Relaxed structures from a DFT study of Ga on Ge's site at the perfect screw dislocation in Ge (Fd-3m)

They can include metastable forms and reference structures, such as a clean host or a free molecule. Learned potentials proposed many of the starting structures, and made any amorphous part.

The defect in the dipole's cell (GaGe575), relaxed in r2SCAN:
576
Lattice="21.2816 -19.7002 2.0054 20.7081 19.7002 -2.014 0 0 16.0607" pbc="T T T"
Ge 30.172 10.248 -1.01
Ge 27.835 9.477 -0.774
Ge 13.867 6.902 -0.662
Ge 13.872 9.361 -0.728
Ge 25.534 6.188 -0.569
Ge 16.189 10.204 -0.588
Ge 23.178 10.283 -0.575
Ge 16.187 12.666 -0.554
Ge 25.488 13.59 -0.614
Ge 18.555 6.138 -0.493
Ge 20.871 6.98 -0.484
Ge 20.859 9.441 -0.529
Ge 23.168 12.746 -0.521
Ge 18.502 13.506 -0.478
Ge 18.586 3.679 -0.345
Ge 18.478 15.966 -0.339
Ge 20.783 16.822 -0.319
Ge 20.719 19.278 -0.058
Ge 14.189 -0.474 0.048
Ge 16.447 0.379 -0.034
Ge 40.813 0.404 -0.001
Ge 5.837 0.472 0.081
Ge 30.084 0.552 0.306
Ge 25.756 -3.661 0.411
Ge 14.114 -2.938 0.373
Ge 5.714 2.922 0.371
Ge 36.076 3.62 0.397
Ge 33.76 2.763 0.512
Ge 28.072 -2.809 0.557
Ge 8.046 3.673 0.627
Ge 11.826 -6.296 0.745
Ge 11.835 -3.876 0.666
Ge 8.045 6.152 0.731
Ge 30.463 -6.967 0.87
Ge 31.347 6.961 0.866
Ge 31.356 9.423 0.945
Ge 10.36 9.421 1.008
Ge 9.472 -6.991 1.08
Ge 10.36 6.954 1.089
Ge 32.778 -6.167 1.227
Ge 28.992 6.264 1.196
Ge 12.697 10.193 1.233
Ge 32.777 -3.688 1.329
Ge 29.004 3.84 1.277
Ge 26.677 10.292 1.28
Ge 26.673 12.76 1.343
Ge 7.064 -2.775 1.434
Ge 12.751 2.799 1.403
Ge 15.05 6.106 1.395
Ge 24.363 7.007 1.446
Ge 17.363 9.401 1.436
Ge 24.351 9.469 1.416
Ge 15.014 13.483 1.442
Ge 15.07 3.644 1.548
Ge 22.045 6.167 1.531
Ge 17.371 6.94 1.488
Ge 19.68 10.241 1.477
Ge 19.669 12.701 1.524
Ge 21.983 13.545 1.511
Ge 4.75 -3.641 1.557
Ge 35.109 -2.936 1.584
Ge 26.713 2.926 1.58
Ge 10.754 -0.567 1.673
Ge 19.757 2.858 1.702
Ge 22.062 3.705 1.677
Ge 21.95 16.003 1.659
Ge 34.985 -0.486 1.872
Ge 26.642 0.461 1.914
Ge 17.541 -0.453 2.035
Ge 24.384 -0.394 1.994
Ge 2.292 0.44 1.983
Ge 12.97 0.37 1.963
Ge 19.842 0.402 1.982
Ge 37.304 0.374 1.982
Ge 6.973 -0.34 2.112
Ge 20.041 -16.839 2.273
Ge 22.345 -15.984 2.294
Ge 22.241 -3.695 2.304
Ge 17.595 -2.911 2.279
Ge 24.547 -2.841 2.349
Ge 22.321 -13.524 2.434
Ge 19.957 -6.999 2.441
Ge 15.287 -3.756 2.383
Ge 37.26 2.824 2.354
Ge 4.544 3.742 2.385
Ge 17.654 -12.767 2.475
Ge 24.636 -12.683 2.51
Ge 17.648 -10.304 2.529
Ge 24.635 -10.221 2.546
Ge 19.966 -9.46 2.486
Ge 15.3 -6.214 2.524
Ge 22.271 -6.154 2.452
Ge 15.334 -13.61 2.565
Ge 26.958 -6.918 2.621
Ge 10.624 -2.893 2.612
Ge 12.983 -9.502 2.732
Ge 26.952 -9.377 2.686
Ge 12.987 -7.05 2.739
Ge 29.312 -3.648 2.692
Ge 32.546 3.633 2.651
Ge 29.296 -6.122 2.815
Ge 9.199 3.009 2.761
Ge 32.541 6.104 2.795
Ge 30.103 0.589 2.94
Ge 9.102 0.599 3.045
Ge 30.175 10.26 3.011
Ge 33.982 -7.054 3.232
Ge 8.299 -6.131 3.158
Ge 30.192 3.001 3.212
Ge 11.548 6.115 3.168
Ge 8.314 -3.657 3.279
Ge 11.55 3.644 3.313
Ge 27.851 7.01 3.273
Ge 13.864 9.398 3.295
Ge 27.844 9.473 3.264
Ge 31.625 -2.89 3.359
Ge 13.872 6.932 3.36
Ge 16.19 10.213 3.428
Ge 23.173 10.275 3.439
Ge 25.483 13.579 3.39
Ge 18.547 6.13 3.52
Ge 25.526 6.199 3.455
Ge 20.865 6.973 3.527
Ge 20.855 9.435 3.483
Ge 16.181 12.673 3.462
Ge 23.165 12.737 3.491
Ge 18.496 13.515 3.539
Ge 36.283 -3.758 3.588
Ge 3.545 -2.837 3.625
Ge 16.261 2.818 3.617
Ge 25.546 3.739 3.586
Ge 38.59 -2.913 3.69
Ge 23.239 2.895 3.705
Ge 18.573 3.669 3.669
Ge 18.471 15.976 3.68
Ge 20.776 16.826 3.702
Ge 38.537 -0.454 3.933
Ge 27.972 -0.339 3.871
Ge 3.379 -0.392 3.982
Ge 21.008 -0.419 4.021
Ge 16.308 0.37 3.989
Ge 23.291 0.439 3.989
Ge 33.97 0.372 4.009
Ge 40.837 0.402 3.986
Ge 20.695 19.281 3.986
Ge 13.989 -0.49 4.098
Ge 5.637 0.46 4.062
Ge 23.523 -16.806 4.275
Ge 18.864 -16.029 4.317
Ge 18.766 -3.73 4.304
Ge 21.072 -2.876 4.28
Ge 31.756 -0.569 4.307
Ge 18.79 -6.19 4.442
Ge 25.748 -3.638 4.424
Ge 14.111 -2.939 4.388
Ge 5.712 2.924 4.389
Ge 36.067 3.642 4.424
Ge 18.833 -13.567 4.462
Ge 25.808 -13.5 4.52
Ge 21.149 -12.72 4.452
Ge 21.143 -10.258 4.496
Ge 23.461 -9.415 4.538
Ge 16.476 -7.03 4.519
Ge 23.456 -6.951 4.485
Ge 28.064 -2.774 4.543
Ge 14.163 -12.793 4.622
Ge 16.478 -9.491 4.553
Ge 25.775 -6.106 4.583
Ge 11.778 -3.69 4.642
Ge 33.747 2.8 4.567
Ge 28.129 -12.684 4.694
Ge 14.163 -10.336 4.69
Ge 28.13 -10.227 4.709
Ge 11.78 -6.17 4.746
Ge 7.99 3.861 4.683
Ge 8.001 6.281 4.762
Ge 30.468 -6.984 4.891
Ge 31.357 6.943 4.876
Ge 30.459 -9.445 4.964
Ge 10.364 9.43 5.025
Ge 31.355 9.412 4.956
Ge 9.465 -6.972 5.106
Ge 10.355 6.969 5.098
Ge 32.823 -6.298 5.226
Ge 29.041 6.144 5.237
Ge 32.833 -3.879 5.304
Ge 29.048 3.663 5.344
Ge 12.694 10.21 5.279
Ge 26.662 10.31 5.292
Ge 7.074 -2.816 5.415
Ge 12.76 2.76 5.449
Ge 15.049 6.09 5.407
Ge 17.362 9.398 5.45
Ge 24.345 9.469 5.433
Ge 26.657 12.768 5.36
Ge 22.036 6.171 5.546
Ge 17.369 6.935 5.503
Ge 24.352 7.008 5.469
Ge 19.682 10.24 5.491
Ge 19.673 12.703 5.534
Ge 15.015 13.484 5.467
Ge 21.99 13.548 5.523
Ge 4.755 -3.66 5.559
Ge 35.112 -2.94 5.597
Ge 26.712 2.922 5.605
Ge 15.075 3.622 5.567
Ge 9.07 0.551 5.687
Ge 19.755 2.86 5.711
Ge 22.063 3.711 5.688
Ge 21.961 16.01 5.669
Ge 35.187 -0.477 5.923
Ge 26.834 0.472 5.898
Ge 17.537 -0.456 6.001
Ge 6.855 -0.388 5.976
Ge 24.515 -0.385 6.004
Ge 19.82 0.403 5.971
Ge 37.445 0.375 6.003
Ge 12.851 0.325 6.126
Ge 2.287 0.438 6.051
Ge 20.051 -16.843 6.283
Ge 22.354 -15.993 6.305
Ge 22.251 -3.685 6.324
Ge 17.587 -2.911 6.285
Ge 22.328 -13.532 6.447
Ge 15.282 -3.761 6.401
Ge 24.563 -2.833 6.376
Ge 37.282 2.82 6.357
Ge 4.541 3.742 6.398
Ge 17.657 -12.757 6.494
Ge 24.642 -12.689 6.525
Ge 17.652 -10.295 6.547
Ge 19.969 -9.453 6.504
Ge 19.962 -6.992 6.46
Ge 15.3 -6.22 6.531
Ge 22.278 -6.146 6.469
Ge 15.339 -13.596 6.595
Ge 24.635 -10.229 6.56
Ge 26.953 -6.947 6.629
Ge 9.199 2.875 6.628
Ge 12.978 -9.501 6.717
Ge 26.96 -9.414 6.694
Ge 12.977 -7.039 6.704
Ge 29.273 -3.659 6.678
Ge 32.509 3.631 6.704
Ge 29.276 -6.13 6.822
Ge 10.626 -3.022 6.775
Ge 32.523 6.108 6.827
Ge 31.725 -0.617 6.939
Ge 30.174 10.247 7.023
Ge 10.723 -0.612 7.06
Ge 8.278 -6.129 7.184
Ge 31.626 -3.026 7.227
Ge 11.528 6.109 7.175
Ge 27.842 7.023 7.25
Ge 33.976 -7.033 7.299
Ge 8.275 -3.659 7.327
Ge 11.51 3.635 7.296
Ge 13.872 9.361 7.303
Ge 27.838 9.476 7.251
Ge 30.198 2.867 7.369
Ge 13.866 6.902 7.368
Ge 16.189 10.205 7.442
Ge 25.487 13.592 7.415
Ge 18.554 6.138 7.537
Ge 25.526 6.193 7.465
Ge 20.869 6.981 7.547
Ge 20.858 9.443 7.5
Ge 23.177 10.283 7.457
Ge 16.187 12.666 7.477
Ge 23.168 12.747 7.509
Ge 36.279 -3.758 7.602
Ge 3.565 -2.838 7.63
Ge 16.278 2.826 7.64
Ge 25.547 3.735 7.617
Ge 18.502 13.507 7.552
Ge 38.583 -2.91 7.716
Ge 23.235 2.896 7.715
Ge 18.583 3.679 7.684
Ge 18.478 15.966 7.691
Ge 20.783 16.822 7.712
Ge 33.853 0.322 7.874
Ge 38.531 -0.456 8.003
Ge 3.519 -0.39 8.003
Ge 20.985 -0.418 8.011
Ge 27.855 -0.383 8.03
Ge 16.447 0.379 7.997
Ge 23.287 0.437 7.96
Ge 40.812 0.404 8.029
Ge 20.719 19.279 7.972
Ge 14.189 -0.474 8.078
Ge 5.837 0.473 8.111
Ge 23.516 -16.804 8.301
Ge 18.875 -16.022 8.324
Ge 18.759 -3.724 8.315
Ge 21.065 -2.873 8.292
Ge 30.076 0.542 8.313
Ge 25.755 -3.659 8.443
Ge 14.114 -2.939 8.404
Ge 5.714 2.922 8.402
Ge 36.078 3.623 8.422
Ge 18.842 -13.563 8.474
Ge 25.81 -13.499 8.545
Ge 21.154 -12.719 8.462
Ge 21.145 -10.259 8.509
Ge 16.467 -7.029 8.536
Ge 23.455 -6.957 8.501
Ge 18.782 -6.185 8.456
Ge 33.768 2.758 8.548
Ge 14.147 -12.779 8.643
Ge 16.473 -9.491 8.57
Ge 23.462 -9.417 8.551
Ge 25.775 -6.121 8.595
Ge 28.073 -2.812 8.589
Ge 14.146 -10.309 8.706
Ge 11.835 -3.877 8.696
Ge 8.046 3.673 8.658
Ge 28.123 -12.662 8.761
Ge 28.127 -10.209 8.755
Ge 11.826 -6.297 8.776
Ge 8.045 6.152 8.761
Ge 30.463 -6.968 8.901
Ge 31.352 6.964 8.908
Ge 30.464 -9.436 8.981
Ge 10.36 9.421 9.039
Ge 31.358 9.426 8.98
Ge 9.472 -6.991 9.11
Ge 10.36 6.953 9.119
Ge 28.998 6.268 9.246
Ge 32.779 -6.168 9.258
Ge 29.018 3.845 9.328
Ge 12.697 10.192 9.264
Ge 26.678 10.292 9.308
Ge 32.777 -3.69 9.362
Ge 12.751 2.799 9.433
Ge 15.05 6.106 9.425
Ge 24.352 9.469 9.446
Ge 26.673 12.76 9.369
Ge 7.064 -2.774 9.464
Ge 17.371 6.941 9.518
Ge 24.364 7.007 9.487
Ge 17.363 9.401 9.467
Ge 19.68 10.241 9.508
Ge 15.014 13.483 9.473
Ge 21.983 13.545 9.541
Ge 4.749 -3.64 9.586
Ge 35.109 -2.937 9.615
Ge 26.723 2.93 9.631
Ge 15.07 3.644 9.578
Ge 22.045 6.169 9.561
Ge 19.669 12.701 9.554
Ge 10.753 -0.567 9.703
Ge 19.757 2.859 9.726
Ge 22.062 3.707 9.704
Ge 21.951 16.003 9.689
Ge 34.984 -0.488 9.908
Ge 24.386 -0.39 10.028
Ge 2.291 0.44 10.014
Ge 12.97 0.37 9.993
Ge 19.843 0.404 10.014
Ge 37.302 0.375 10.013
Ge 26.645 0.464 9.951
Ge 17.541 -0.452 10.066
Ge 6.973 -0.34 10.142
Ge 20.04 -16.839 10.304
Ge 22.345 -15.983 10.325
Ge 22.242 -3.694 10.335
Ge 17.595 -2.91 10.31
Ge 15.287 -3.755 10.413
Ge 24.547 -2.838 10.382
Ge 37.255 2.824 10.385
Ge 4.543 3.742 10.415
Ge 22.321 -13.524 10.464
Ge 17.656 -12.766 10.506
Ge 24.636 -12.683 10.54
Ge 19.967 -9.459 10.516
Ge 19.958 -6.998 10.472
Ge 22.272 -6.153 10.482
Ge 15.336 -13.608 10.599
Ge 17.649 -10.303 10.56
Ge 24.635 -10.221 10.576
Ge 15.301 -6.213 10.555
Ge 10.624 -2.893 10.642
Ge 26.952 -9.377 10.716
Ge 26.958 -6.918 10.652
Ge 29.311 -3.648 10.726
Ge 32.55 3.629 10.669
Ge 12.985 -9.5 10.765
Ge 12.988 -7.048 10.77
Ge 29.295 -6.122 10.845
Ge 9.199 3.009 10.791
Ge 32.545 6.103 10.836
Ge 30.111 0.619 10.948
Ge 30.176 10.263 11.045
Ge 9.102 0.599 11.075
Ge 8.299 -6.131 11.189
Ge 11.548 6.115 11.198
Ge 33.982 -7.055 11.263
Ge 8.314 -3.656 11.309
Ge 30.222 3.023 11.262
Ge 11.551 3.644 11.343
Ge 27.86 7.022 11.326
Ge 13.864 9.398 11.325
Ge 27.843 9.478 11.291
Ge 31.624 -2.889 11.39
Ge 13.872 6.931 11.391
Ge 25.484 13.577 11.419
Ge 18.547 6.131 11.55
Ge 25.536 6.194 11.489
Ge 20.856 9.434 11.513
Ge 16.19 10.213 11.458
Ge 23.175 10.275 11.47
Ge 16.181 12.672 11.493
Ge 23.166 12.736 11.52
Ge 36.282 -3.759 11.619
Ge 16.262 2.818 11.645
Ge 25.545 3.733 11.64
Ge 20.865 6.973 11.558
Ge 18.496 13.515 11.569
Ge 38.589 -2.912 11.72
Ge 3.545 -2.837 11.655
Ge 23.237 2.898 11.73
Ge 18.575 3.669 11.697
Ge 18.471 15.976 11.711
Ge 20.776 16.826 11.732
Ge 27.985 -0.322 11.906
Ge 38.536 -0.453 11.964
Ge 3.379 -0.392 12.012
Ge 16.309 0.371 12.019
Ge 23.294 0.442 12.025
Ge 33.966 0.377 12.042
Ge 40.836 0.402 12.016
Ge 20.695 19.281 12.016
Ge 13.989 -0.489 12.128
Ge 21.011 -0.418 12.052
Ge 5.637 0.46 12.093
Ge 23.522 -16.806 12.305
Ge 18.86 -16.029 12.346
Ge 18.767 -3.729 12.334
Ge 21.073 -2.875 12.311
Ge 31.749 -0.563 12.326
Ge 14.112 -2.938 12.418
Ge 5.712 2.924 12.419
Ge 18.833 -13.567 12.493
Ge 21.149 -12.72 12.482
Ge 21.143 -10.257 12.526
Ge 16.477 -7.028 12.549
Ge 23.457 -6.95 12.516
Ge 18.791 -6.189 12.472
Ge 25.75 -3.634 12.456
Ge 36.061 3.64 12.457
Ge 25.808 -13.5 12.551
Ge 16.48 -9.489 12.583
Ge 23.462 -9.414 12.568
Ge 25.776 -6.103 12.613
Ge 28.065 -2.763 12.572
Ge 33.738 2.806 12.602
Ge 14.162 -12.79 12.654
Ge 28.128 -12.684 12.724
Ge 14.166 -10.333 12.723
Ge 28.13 -10.227 12.74
Ge 11.779 -3.688 12.672
Ge 7.99 3.861 12.713
Ge 11.782 -6.168 12.777
Ge 8.001 6.281 12.792
Ge 30.467 -6.983 12.922
Ge 31.342 6.959 12.904
Ge 30.459 -9.445 12.994
Ge 31.365 9.419 12.986
Ge 9.466 -6.97 13.136
Ge 10.355 6.969 13.128
Ge 10.364 9.43 13.055
Ge 32.823 -6.298 13.256
Ge 32.833 -3.878 13.333
Ge 29.046 6.118 13.264
Ge 12.694 10.211 13.31
Ge 26.663 10.312 13.324
Ge 7.074 -2.817 13.446
Ga 29.057 3.659 13.363
Ge 15.05 6.09 13.437
Ge 26.657 12.768 13.391
Ge 12.762 2.76 13.48
Ge 17.37 6.934 13.534
Ge 24.355 7.006 13.498
Ge 17.363 9.398 13.48
Ge 24.347 9.468 13.463
Ge 19.683 10.239 13.521
Ge 15.015 13.484 13.497
Ge 4.755 -3.662 13.589
Ge 35.111 -2.939 13.628
Ge 26.74 2.935 13.646
Ge 15.078 3.622 13.598
Ge 22.039 6.171 13.576
Ge 19.674 12.702 13.564
Ge 21.991 13.548 13.553
Ge 9.07 0.551 13.717
Ge 19.755 2.861 13.74
Ge 22.063 3.71 13.716
Ge 21.962 16.01 13.699
Ge 26.829 0.489 13.934
Ge 17.539 -0.454 14.031
Ge 35.185 -0.475 13.953
Ge 6.855 -0.388 14.006
Ge 24.522 -0.392 14.036
Ge 19.822 0.404 14.001
Ge 37.443 0.375 14.034
Ge 2.287 0.437 14.082
Ge 12.852 0.325 14.157
Ge 20.047 -16.843 14.313
Ge 22.352 -15.993 14.335
Ge 17.589 -2.909 14.315
Ge 15.285 -3.757 14.432
Ge 22.249 -3.69 14.354
Ge 24.558 -2.837 14.408
Ge 37.278 2.82 14.388
Ge 4.54 3.742 14.428
Ge 22.327 -13.532 14.478
Ge 17.655 -12.758 14.525
Ge 19.968 -9.454 14.535
Ge 19.961 -6.994 14.491
Ge 22.276 -6.15 14.5
Ge 15.337 -13.598 14.626
Ge 24.642 -12.689 14.555
Ge 17.651 -10.296 14.577
Ge 24.635 -10.229 14.59
Ge 15.303 -6.215 14.561
Ge 12.982 -9.491 14.747
Ge 26.96 -9.413 14.724
Ge 12.982 -7.032 14.734
Ge 26.953 -6.947 14.659
Ge 29.272 -3.656 14.707
Ge 9.2 2.875 14.658
Ge 32.478 3.624 14.743
Ge 10.626 -3.021 14.806
Ge 32.514 6.103 14.845
Ge 29.276 -6.127 14.852
Ge 31.718 -0.616 14.974
Ge 10.723 -0.612 15.091
Ge 8.278 -6.128 15.214
Ge 11.528 6.109 15.205
Ge 33.976 -7.032 15.329
Ge 31.627 -3.025 15.255
Ge 11.511 3.635 15.326
Ge 27.846 7.03 15.255
Ge 8.275 -3.659 15.358
Ge 30.162 2.832 15.383
Ge 36.279 -3.758 15.631
Ge 25.532 3.724 15.625
Ge 38.583 -2.911 15.746
Ge 3.566 -2.84 15.661
Ge 16.281 2.826 15.672
Ge 23.226 2.896 15.748
Ge 33.849 0.326 15.902
Ge 38.532 -0.456 16.032
Ge 3.52 -0.391 16.034
Ge 20.986 -0.419 16.041
Ge 23.287 0.436 15.986
Ge 27.863 -0.38 16.058
Ge 23.515 -16.804 16.331
Ge 18.758 -3.724 16.346
Ge 21.064 -2.875 16.322
Ge 18.873 -16.022 16.356
Ge 18.84 -13.564 16.504
Ge 21.153 -12.72 16.493
Ge 21.145 -10.26 16.54
Ge 23.454 -6.958 16.532
Ge 18.782 -6.186 16.487
Ge 25.81 -13.499 16.575
Ge 16.472 -9.492 16.6
Ge 23.461 -9.418 16.582
Ge 16.466 -7.03 16.566
Ge 25.774 -6.123 16.626
Ge 14.139 -12.782 16.671
Ge 14.145 -10.312 16.734
Ge 28.123 -12.662 16.791
Ge 28.127 -10.208 16.785
Ge 30.463 -9.435 17.011
